Relaxed structures: BeCu2SnTe4

In BeCu2SnTe4, a fraction x of the Cu atoms was replaced by Ag. Every composition used one cell of 8 atoms with 2 of these sites, and the atoms and the lattice relaxed.

BeCu2SnTe4 (I-4), relaxed in optB86b-vdW (VASP):
{"group": "I-4", "cell": {"a": 6.03, "c": 11.962}, "sites": [["Be", "2b", 0, 0, 0.5], ["Cu", "2a", 0, 0, 0], ["Cu", "2d", 0, 0.5, 0.75], ["Sn", "2c", 0, 0.5, 0.25], ["Te", "8g", 0.2233, 0.2597, 0.6125]]}

BeCu2SnTe4 (I-4), relaxed in HISS+SOC (our DFT code):
{"group": "I-4", "cell": {"a": 6.024, "c": 11.887}, "sites": [["Be", "2b", 0, 0, 0.5], ["Cu", "2a", 0, 0, 0], ["Cu", "2d", 0, 0.5, 0.75], ["Sn", "2c", 0, 0.5, 0.25], ["Te", "8g", 0.2274, 0.2516, 0.6143]]}

BeCuAgSnTe4 (I-4), relaxed in r2SCAN (our DFT code):
{"group": "I-4", "cell": {"a": 6.182, "c": 11.969}, "sites": [["Ag", "2a", 0, 0, 0], ["Be", "2b", 0, 0, 0.5], ["Cu", "2d", 0, 0.5, 0.75], ["Sn", "2c", 0, 0.5, 0.25], ["Te", "8g", 0.2129, 0.2442, 0.6189]]}

BeCuAgSnTe4 (I-4), relaxed in PBEsol (our DFT code):
{"group": "I-4", "cell": {"a": 6.111, "c": 11.881}, "sites": [["Ag", "2a", 0, 0, 0], ["Be", "2b", 0, 0, 0.5], ["Cu", "2d", 0, 0.5, 0.75], ["Sn", "2c", 0, 0.5, 0.25], ["Te", "8g", 0.2113, 0.2478, 0.6177]]}

BeCuAgSnTe4 (I-4), relaxed in optB86b-vdW (VASP):
{"group": "I-4", "cell": {"a": 6.182, "c": 11.963}, "sites": [["Ag", "2a", 0, 0, 0], ["Be", "2b", 0, 0, 0.5], ["Cu", "2d", 0, 0.5, 0.75], ["Sn", "2c", 0, 0.5, 0.25], ["Te", "8g", 0.2115, 0.2463, 0.6176]]}

BeCuAgSnTe4 (I-4), relaxed in HSE06 (VASP):
{"group": "I-4", "cell": {"a": 6.189, "c": 11.962}, "sites": [["Ag", "2a", 0, 0, 0], ["Be", "2b", 0, 0, 0.5], ["Cu", "2d", 0, 0.5, 0.75], ["Sn", "2c", 0, 0.5, 0.25], ["Te", "8g", 0.2154, 0.2396, 0.6187]]}

BeCuAgSnTe4 (I-4), relaxed in HISS+SOC (our DFT code):
{"group": "I-4", "cell": {"a": 6.173, "c": 11.928}, "sites": [["Ag", "2a", 0, 0, 0], ["Be", "2b", 0, 0, 0.5], ["Cu", "2d", 0, 0.5, 0.75], ["Sn", "2c", 0, 0.5, 0.25], ["Te", "8g", 0.2167, 0.2383, 0.6193]]}

BeAg2SnTe4 (I-4), relaxed in r2SCAN (our DFT code):
{"group": "I-4", "cell": {"a": 6.347, "c": 12.046}, "sites": [["Ag", "2a", 0, 0, 0], ["Ag", "2d", 0, 0.5, 0.75], ["Be", "2b", 0, 0, 0.5], ["Sn", "2c", 0, 0.5, 0.25], ["Te", "8g", 0.2274, 0.2283, 0.6132]]}

BeAg2SnTe4 (I-4), relaxed in optB86b-vdW (VASP):
{"group": "I-4", "cell": {"a": 6.323, "c": 12.068}, "sites": [["Ag", "2a", 0, 0, 0], ["Ag", "2d", 0, 0.5, 0.75], ["Be", "2b", 0, 0, 0.5], ["Sn", "2c", 0, 0.5, 0.25], ["Te", "8g", 0.2253, 0.2316, 0.6122]]}

BeAg2SnTe4 (I-4), relaxed in HISS+SOC (our DFT code):
{"group": "I-4", "cell": {"a": 6.337, "c": 11.977}, "sites": [["Ag", "2a", 0, 0, 0], ["Ag", "2d", 0, 0.5, 0.75], ["Be", "2b", 0, 0, 0.5], ["Sn", "2c", 0, 0.5, 0.25], ["Te", "8g", 0.2243, 0.7709, 0.386]]}
